Relaxed crystal structures

Ba8PdAu4 (R-3m), relaxed in r2SCAN:
{"group": "R-3m", "cell": {"a": 9.412, "c": 22.776}, "sites": [["Ba", "6c", 0, 0, 0.2439], ["Ba", "18h", 0.1603, 0.8397, 0.0843], ["Pd", "3a", 0, 0, 0], ["Au", "3b", 0, 0, 0.5], ["Au", "9d", 0.5, 0, 0.5]]}

La8RhIr4 (R-3m), relaxed in r2SCAN:
{"group": "R-3m", "cell": {"a": 8.44, "c": 19.919}, "sites": [["La", "6c", 0, 0, 0.2411], ["La", "18h", 0.1628, 0.8372, 0.0883], ["Rh", "3a", 0, 0, 0], ["Ir", "3b", 0, 0, 0.5], ["Ir", "9d", 0.5, 0, 0.5]]}

La8PdAu4 (R-3m), relaxed in PBEsol:
{"group": "R-3m", "cell": {"a": 8.497, "c": 20.077}, "sites": [["La", "6c", 0, 0, 0.2557], ["La", "18h", 0.1664, 0.8336, 0.0797], ["Pd", "3a", 0, 0, 0], ["Au", "3b", 0, 0, 0.5], ["Au", "9d", 0.5, 0, 0.5]]}

Ca8PdAu4 (R-3m), relaxed in r2SCAN:
{"group": "R-3m", "cell": {"a": 8.426, "c": 19.986}, "sites": [["Ca", "6c", 0, 0, 0.2498], ["Ca", "18h", 0.1643, 0.8357, 0.0819], ["Pd", "3a", 0, 0, 0], ["Au", "3b", 0, 0, 0.5], ["Au", "9d", 0.5, 0, 0.5]]}
